Relaxed structures from a DFT study of interstitial S at the 30° Shockley partial in Si (Fd-3m)

They can include metastable forms and reference structures, such as a clean host or a free molecule. Learned potentials proposed many of the starting structures, and made any amorphous part.

The defect in the perfect supercell (SSi576, charge +1), relaxed in r2SCAN:
577
Lattice="20.0042 -18.8602 0 20.0042 18.8602 0 0 0 15.3993" pbc="T T T"
Si 20.014 -16.499 -0.001
Si 22.237 -15.718 -0.001
Si 24.462 -12.562 0.013
Si 11.118 -10.217 -0.001
Si 13.342 -9.438 -0.001
Si 26.61 -9.247 0.048
Si 13.344 -7.082 -0.001
Si 20.01 -7.066 -0.001
Si 26.646 -6.924 0.048
Si 8.893 -6.301 0.001
Si 15.564 -6.291 0
Si 22.23 -6.274 0.001
Si 28.903 -6.218 0.011
Si 8.895 -3.945 0.001
Si 15.564 -3.933 0
Si 22.229 -3.916 0
Si 28.9 -3.872 0.01
Si 35.571 -3.916 0.001
Si 4.441 -3.168 0.002
Si 11.122 -3.173 0.002
Si 17.784 -3.143 0
Si 24.447 -3.118 0.002
Si 31.13 -3.108 0.004
Si 4.439 -0.816 0.002
Si 11.125 -0.822 0.005
Si 17.782 -0.784 0
Si 24.448 -0.764 0
Si 31.126 -0.756 0.003
Si 37.793 -0.779 0
Si 0.007 0 0.001
Si 6.662 -0.047 0.005
Si 13.339 -0.014 0.002
Si 20.003 0.005 0.001
Si 26.672 0.017 0.001
Si 33.351 0.018 0.001
Si 6.668 2.301 0.01
Si 13.335 2.345 0.002
Si 20.001 2.363 0
Si 26.672 2.372 0
Si 33.349 2.372 0
Si 15.553 3.141 0.001
Si 35.573 3.15 0
Si 22.222 3.151 0.001
Si 28.896 3.152 0
Si 22.221 5.507 0
Si 28.896 5.507 -0.001
Si 17.771 6.286 -0.001
Si 24.445 6.289 0
Si 31.12 6.287 0
Si 24.446 8.645 -0.001
Si 13.323 9.44 0.001
Si 19.995 9.428 -0.001
Si 26.671 9.425 0
Si 13.344 11.807 0.001
Si 19.999 11.784 -0.001
Si 26.673 11.78 0
Si 15.565 12.583 0.003
Si 22.222 12.563 0
Si 22.222 14.919 0
Si 17.788 15.722 0.002
Si 8.941 2.919 0.075
Si 8.931 5.218 0.079
Si 18.9 -15.715 1.924
Si 18.9 -13.356 1.923
Si 25.566 -13.375 1.926
Si 14.454 -12.575 1.924
Si 21.122 -12.571 1.923
Si 14.456 -10.219 1.923
Si 21.122 -10.21 1.922
Si 27.791 -10.221 1.858
Si 16.677 -9.431 1.924
Si 23.344 -9.421 1.921
Si 30.006 -9.416 1.905
Si 10.006 -7.081 1.925
Si 16.677 -7.073 1.924
Si 23.343 -7.056 1.926
Si 30.007 -7.054 1.919
Si 12.232 -6.304 1.926
Si 18.898 -6.284 1.925
Si 32.23 -6.273 1.923
Si 5.557 -3.946 1.927
Si 12.234 -3.949 1.928
Si 18.897 -3.925 1.925
Si 25.55 -3.861 1.948
Si 32.233 -3.914 1.925
Si 7.781 -3.17 1.929
Si 14.452 -3.152 1.927
Si 21.117 -3.135 1.926
Si 27.783 -3.105 1.936
Si 34.456 -3.134 1.926
Si 1.115 -0.79 1.925
Si 7.785 -0.817 1.932
Si 14.451 -0.794 1.927
Si 21.116 -0.777 1.925
Si 27.785 -0.754 1.93
Si 34.457 -0.776 1.925
Si 3.337 -0.011 1.925
Si 16.67 -0.001 1.926
Si 23.335 0.014 1.927
Si 30.01 0.02 1.928
Si 36.68 0.004 1.925
Si 3.339 2.348 1.923
Si 16.667 2.358 1.925
Si 23.335 2.371 1.925
Si 30.01 2.374 1.926
Si 36.681 2.362 1.924
Si 5.562 3.124 1.924
Si 12.231 3.124 1.933
Si 18.888 3.146 1.925
Si 25.558 3.152 1.926
Si 32.234 3.151 1.926
Si 12.219 5.492 1.916
Si 18.885 5.504 1.924
Si 25.558 5.508 1.925
Si 32.234 5.507 1.924
Si 7.782 6.252 1.875
Si 14.44 6.285 1.925
Si 21.107 6.29 1.924
Si 27.782 6.288 1.925
Si 14.441 8.648 1.921
Si 21.109 8.646 1.924
Si 27.784 8.644 1.924
Si 16.664 9.431 1.925
Si 23.333 9.427 1.925
Si 30.008 9.423 1.925
Si 16.672 11.791 1.926
Si 23.335 11.783 1.925
Si 18.893 12.573 1.926
Si 25.559 12.56 1.926
Si 18.896 14.932 1.926
Si 21.118 15.712 1.926
Si 25.541 -6.201 1.97
Si 10.028 -0.094 1.961
Si 10.049 2.237 1.994
Si 20.01 -16.503 3.848
Si 22.233 -15.721 3.848
Si 15.565 -13.359 3.848
Si 22.232 -13.361 3.846
Si 17.787 -12.573 3.848
Si 24.454 -12.576 3.845
Si 11.118 -10.218 3.849
Si 17.788 -10.215 3.848
Si 24.461 -10.215 3.839
Si 13.343 -9.441 3.848
Si 20.01 -9.427 3.848
Si 26.687 -9.44 3.809
Si 13.346 -7.086 3.848
Si 20.008 -7.068 3.85
Si 26.677 -7.069 3.843
Si 15.565 -6.292 3.85
Si 28.896 -6.274 3.847
Si 28.896 -3.914 3.849
Si 35.565 -3.925 3.849
Si 31.119 -3.132 3.85
Si 4.449 -0.795 3.85
Si 31.12 -0.774 3.85
Si 37.79 -0.784 3.849
Si 0.004 -0.002 3.85
Si 33.344 0.006 3.85
Si 6.675 2.343 3.849
Si 33.345 2.364 3.849
Si 8.897 3.123 3.85
Si 35.569 3.144 3.849
Si 22.221 3.154 3.85
Si 8.889 5.491 3.823
Si 22.219 5.51 3.849
Si 28.896 5.508 3.85
Si 11.109 6.282 3.842
Si 24.444 6.29 3.85
Si 31.12 6.287 3.85
Si 11.105 8.645 3.833
Si 17.776 8.647 3.849
Si 24.445 8.646 3.85
Si 13.328 9.432 3.846
Si 13.334 11.793 3.847
Si 15.557 12.576 3.849
Si 22.229 14.928 3.85
Si 17.783 15.717 3.85
Si 8.893 -6.303 3.852
Si 22.228 -6.279 3.851
Si 8.896 -3.949 3.854
Si 15.565 -3.933 3.851
Si 22.227 -3.918 3.852
Si 4.448 -3.153 3.851
Si 11.128 -3.19 3.866
Si 17.784 -3.143 3.85
Si 24.439 -3.104 3.869
Si 11.137 -0.844 3.878
Si 17.783 -0.784 3.85
Si 24.443 -0.753 3.86
Si 6.673 -0.016 3.851
Si 13.342 -0.014 3.856
Si 20.003 0.006 3.851
Si 26.669 0.021 3.855
Si 13.342 2.348 3.856
Si 20.001 2.364 3.85
Si 26.671 2.375 3.852
Si 15.56 3.142 3.854
Si 28.895 3.153 3.852
Si 15.552 5.502 3.851
Si 17.774 6.288 3.851
Si 19.999 9.431 3.85
Si 26.67 9.424 3.85
Si 20.003 11.789 3.85
Si 26.673 11.779 3.85
Si 22.226 12.57 3.851
Si 18.898 -15.718 5.773
Si 18.898 -13.359 5.772
Si 25.566 -13.365 5.768
Si 14.453 -12.577 5.774
Si 21.12 -12.575 5.771
Si 14.455 -10.221 5.773
Si 21.125 -10.215 5.77
Si 27.785 -10.218 5.751
Si 16.676 -9.433 5.773
Si 23.348 -9.429 5.767
Si 10.007 -7.084 5.775
Si 16.676 -7.074 5.774
Si 23.345 -7.069 5.772
Si 30.006 -7.066 5.77
Si 12.236 -6.318 5.777
Si 18.896 -6.285 5.775
Si 25.567 -6.285 5.772
Si 32.228 -6.281 5.773
Si 12.243 -3.969 5.779
Si 5.56 -3.937 5.774
Si 18.895 -3.926 5.775
Si 25.563 -3.92 5.773
Si 32.23 -3.922 5.773
Si 7.784 -3.158 5.775
Si 14.454 -3.153 5.777
Si 21.114 -3.136 5.775
Si 27.784 -3.13 5.773
Si 34.453 -3.14 5.774
Si 1.115 -0.788 5.774
Si 7.785 -0.801 5.774
Si 14.455 -0.792 5.779
Si 21.114 -0.776 5.775
Si 27.784 -0.771 5.774
Si 34.455 -0.781 5.774
Si 3.338 -0.007 5.774
Si 10.009 -0.02 5.776
Si 16.673 -0.001 5.777
Si 23.329 0.027 5.779
Si 30.007 0.009 5.774
Si 36.678 0.001 5.774
Si 10.006 2.344 5.775
Si 3.34 2.352 5.772
Si 16.671 2.359 5.778
Si 23.331 2.38 5.777
Si 30.008 2.366 5.774
Si 36.68 2.359 5.773
Si 5.562 3.135 5.772
Si 12.224 3.139 5.777
Si 18.89 3.147 5.777
Si 32.232 3.146 5.774
Si 25.556 3.157 5.776
Si 12.216 5.501 5.775
Si 18.884 5.506 5.777
Si 25.557 5.511 5.774
Si 32.233 5.503 5.774
Si 7.785 6.278 5.758
Si 14.438 6.287 5.775
Si 21.107 6.291 5.776
Si 27.782 6.289 5.775
Si 14.439 8.647 5.772
Si 21.109 8.648 5.775
Si 27.784 8.643 5.774
Si 10.001 9.432 5.764
Si 16.663 9.431 5.774
Si 23.334 9.429 5.775
Si 30.008 9.421 5.775
Si 16.667 11.79 5.774
Si 23.338 11.786 5.774
Si 18.891 12.573 5.775
Si 25.562 12.566 5.775
Si 18.894 14.932 5.774
Si 21.117 15.714 5.775
Si 20.009 -16.504 7.697
Si 22.232 -15.721 7.697
Si 15.565 -13.359 7.698
Si 22.23 -13.362 7.694
Si 17.787 -12.574 7.697
Si 24.451 -12.577 7.692
Si 11.118 -10.219 7.699
Si 17.789 -10.216 7.696
Si 24.456 -10.217 7.694
Si 13.343 -9.443 7.7
Si 20.011 -9.429 7.694
Si 26.679 -9.435 7.687
Si 13.347 -7.089 7.702
Si 20.01 -7.069 7.697
Si 26.677 -7.067 7.699
Si 8.893 -6.301 7.699
Si 15.565 -6.293 7.7
Si 22.232 -6.282 7.697
Si 28.896 -6.274 7.695
Si 8.896 -3.946 7.697
Si 15.565 -3.934 7.701
Si 22.229 -3.921 7.697
Si 28.896 -3.915 7.696
Si 35.564 -3.925 7.698
Si 4.448 -3.152 7.699
Si 11.125 -3.179 7.691
Si 17.784 -3.143 7.701
Si 24.445 -3.118 7.688
Si 31.119 -3.133 7.698
Si 4.449 -0.794 7.698
Si 11.13 -0.828 7.683
Si 17.783 -0.784 7.701
Si 24.446 -0.763 7.693
Si 31.12 -0.775 7.698
Si 37.789 -0.784 7.698
Si 0.004 -0.002 7.699
Si 6.673 -0.015 7.698
Si 13.339 -0.006 7.701
Si 20.003 0.006 7.701
Si 26.67 0.018 7.695
Si 33.343 0.005 7.699
Si 6.673 2.344 7.696
Si 13.335 2.357 7.703
Si 20.001 2.364 7.701
Si 26.671 2.373 7.697
Si 33.345 2.363 7.698
Si 8.897 3.125 7.7
Si 15.556 3.144 7.701
Si 35.568 3.144 7.699
Si 22.22 3.156 7.703
Si 28.895 3.152 7.698
Si 8.89 5.492 7.691
Si 15.544 5.505 7.705
Si 22.22 5.511 7.701
Si 28.896 5.507 7.698
Si 11.108 6.286 7.706
Si 17.768 6.289 7.703
Si 24.444 6.291 7.701
Si 31.12 6.286 7.699
Si 11.108 8.647 7.692
Si 17.771 8.648 7.701
Si 24.447 8.647 7.699
Si 13.33 9.433 7.7
Si 19.996 9.431 7.701
Si 26.671 9.426 7.7
Si 13.334 11.793 7.699
Si 20.003 11.789 7.698
Si 26.674 11.781 7.699
Si 15.557 12.576 7.699
Si 22.226 12.57 7.699
Si 22.229 14.928 7.698
Si 17.783 15.717 7.699
Si 18.899 -15.717 9.623
Si 18.898 -13.358 9.622
Si 25.557 -13.375 9.613
Si 14.455 -12.576 9.624
Si 21.12 -12.574 9.62
Si 14.456 -10.221 9.624
Si 21.12 -10.213 9.62
Si 27.801 -10.225 9.611
Si 16.677 -9.432 9.622
Si 23.342 -9.426 9.618
Si 30.01 -9.413 9.617
Si 10.007 -7.081 9.623
Si 16.678 -7.074 9.624
Si 23.345 -7.062 9.622
Si 30.007 -7.052 9.622
Si 12.232 -6.304 9.623
Si 18.898 -6.285 9.623
Si 32.231 -6.274 9.624
Si 25.553 -6.233 9.6
Si 5.557 -3.943 9.622
Si 12.234 -3.949 9.621
Si 18.897 -3.926 9.624
Si 25.557 -3.884 9.61
Si 32.232 -3.915 9.623
Si 7.781 -3.165 9.622
Si 14.451 -3.151 9.624
Si 21.117 -3.136 9.622
Si 27.783 -3.111 9.613
Si 34.456 -3.135 9.623
Si 1.114 -0.79 9.622
Si 7.784 -0.811 9.619
Si 14.451 -0.792 9.624
Si 21.116 -0.778 9.624
Si 27.784 -0.758 9.618
Si 34.456 -0.777 9.623
Si 10.021 -0.069 9.603
Si 3.337 -0.011 9.623
Si 16.67 0 9.626
Si 23.336 0.014 9.622
Si 30.01 0.017 9.621
Si 36.679 0.003 9.623
Si 3.337 2.348 9.622
Si 10.033 2.271 9.583
Si 16.666 2.359 9.626
Si 23.335 2.37 9.623
Si 30.009 2.372 9.622
Si 36.681 2.361 9.623
Si 5.56 3.125 9.622
Si 12.222 3.141 9.629
Si 18.887 3.147 9.626
Si 25.559 3.152 9.624
Si 32.234 3.15 9.623
Si 18.883 5.505 9.626
Si 25.558 5.508 9.624
Si 32.234 5.506 9.623
Si 7.77 6.264 9.621
Si 14.426 6.288 9.633
Si 21.106 6.291 9.626
Si 27.783 6.288 9.624
Si 21.109 8.648 9.625
Si 27.784 8.644 9.623
Si 14.432 8.65 9.632
Si 16.658 9.432 9.628
Si 23.333 9.428 9.625
Si 30.009 9.423 9.624
Si 16.67 11.792 9.623
Si 23.336 11.784 9.623
Si 18.892 12.573 9.623
Si 25.56 12.562 9.623
Si 18.895 14.932 9.622
Si 21.117 15.712 9.623
Si 12.195 5.512 9.651
Si 20.011 -16.502 11.547
Si 22.235 -15.724 11.549
Si 15.568 -13.356 11.548
Si 22.232 -13.36 11.545
Si 17.79 -12.571 11.548
Si 24.456 -12.576 11.536
Si 11.118 -10.218 11.548
Si 17.788 -10.213 11.546
Si 24.446 -10.21 11.55
Si 13.342 -9.438 11.548
Si 20.009 -9.425 11.544
Si 26.631 -9.34 11.452
Si 13.344 -7.082 11.548
Si 20.01 -7.067 11.547
Si 26.664 -6.988 11.52
Si 8.893 -6.3 11.549
Si 15.564 -6.291 11.549
Si 22.23 -6.275 11.546
Si 28.905 -6.229 11.538
Si 8.895 -3.945 11.548
Si 15.564 -3.933 11.549
Si 22.229 -3.916 11.547
Si 28.897 -3.881 11.537
Si 35.569 -3.918 11.547
Si 4.443 -3.164 11.548
Si 11.122 -3.175 11.547
Si 17.784 -3.143 11.549
Si 24.447 -3.117 11.543
Si 31.128 -3.113 11.546
Si 4.441 -0.81 11.546
Si 11.126 -0.823 11.542
Si 17.782 -0.784 11.549
Si 24.448 -0.763 11.547
Si 31.124 -0.76 11.545
Si 37.792 -0.781 11.547
Si 0.005 -0.002 11.548
Si 6.666 -0.038 11.546
Si 13.338 -0.012 11.549
Si 20.003 0.005 11.549
Si 26.672 0.017 11.547
Si 33.35 0.016 11.548
Si 6.666 2.314 11.54
Si 20.001 2.363 11.549
Si 26.672 2.372 11.548
Si 33.348 2.37 11.547
Si 8.921 2.997 11.498
Si 35.572 3.148 11.549
Si 22.222 3.151 11.549
Si 28.896 3.152 11.549
Si 8.903 5.32 11.461
Si 22.221 5.507 11.549
Si 28.896 5.507 11.548
Si 24.445 6.289 11.549
Si 31.121 6.287 11.549
Si 17.772 8.646 11.55
Si 24.446 8.645 11.549
Si 26.671 9.425 11.549
Si 13.339 11.806 11.549
Si 20 11.786 11.549
Si 26.673 11.78 11.548
Si 15.562 12.58 11.547
Si 22.223 12.565 11.549
Si 22.224 14.921 11.548
Si 17.787 15.72 11.547
Si 13.333 2.348 11.55
Si 15.552 3.142 11.552
Si 15.545 5.503 11.553
Si 11.06 6.293 11.584
Si 17.769 6.287 11.551
Si 11.07 8.679 11.568
Si 13.31 9.438 11.556
Si 19.995 9.429 11.55
Si 18.907 -15.708 13.474
Si 18.906 -13.351 13.472
Si 25.465 -13.448 13.477
Si 14.454 -12.574 13.473
Si 21.127 -12.567 13.472
Si 14.455 -10.218 13.473
Si 21.119 -10.208 13.469
Si 27.771 -9.541 13.451
Si 16.677 -9.43 13.473
Si 23.335 -9.412 13.468
Si 30.096 -9.148 13.464
Si 10.006 -7.081 13.473
Si 16.677 -7.072 13.473
Si 23.342 -7.052 13.472
Si 30.097 -6.849 13.475
Si 12.231 -6.303 13.474
Si 18.898 -6.284 13.473
Si 25.555 -6.241 13.472
Si 32.314 -6.167 13.477
Si 5.556 -3.944 13.474
Si 12.234 -3.949 13.474
Si 18.897 -3.925 13.473
Si 25.559 -3.89 13.469
Si 32.275 -3.836 13.474
Si 7.781 -3.166 13.474
Si 14.452 -3.152 13.475
Si 21.117 -3.135 13.474
Si 27.786 -3.116 13.473
Si 34.491 -3.09 13.475
Si 1.101 -0.806 13.473
Si 7.782 -0.812 13.474
Si 14.45 -0.793 13.474
Si 21.116 -0.777 13.474
Si 27.785 -0.762 13.473
Si 34.477 -0.744 13.473
Si 10.016 -0.056 13.471
Si 3.323 -0.042 13.475
Si 16.67 -0.002 13.475
Si 23.335 0.015 13.474
Si 30.011 0.016 13.474
Si 36.696 0.022 13.474
Si 3.314 2.306 13.474
Si 10.018 2.29 13.472
Si 16.667 2.358 13.475
Si 23.335 2.371 13.474
Si 30.01 2.371 13.473
Si 36.691 2.375 13.473
Si 5.532 3.061 13.476
Si 12.22 3.126 13.476
Si 18.888 3.145 13.475
Si 25.559 3.152 13.474
Si 32.234 3.15 13.474
Si 12.206 5.488 13.482
Si 18.885 5.504 13.474
Si 25.558 5.508 13.473
Si 32.234 5.506 13.473
Si 7.761 5.616 13.466
Si 14.427 6.287 13.476
Si 21.108 6.289 13.474
Si 27.783 6.288 13.474
Si 14.432 8.648 13.476
Si 21.109 8.646 13.474
Si 27.784 8.644 13.473
Si 16.657 9.429 13.473
Si 23.333 9.427 13.474
Si 30.009 9.424 13.474
Si 16.665 11.788 13.474
Si 23.335 11.783 13.474
Si 18.887 12.568 13.474
Si 25.56 12.561 13.474
Si 18.888 14.925 13.474
Si 21.109 15.7 13.474
S 8.615 7.467 13.963
Si 15.568 -13.354 15.398
Si 22.238 -13.352 15.398
Si 17.79 -12.57 15.398
Si 17.789 -10.212 15.397
Si 24.452 -10.191 15.384
Si 20.01 -9.425 15.397
Si 15.548 5.501 15.397
Si 11.08 6.264 15.397
Si 17.772 8.645 15.397
Si 11.093 8.668 15.37
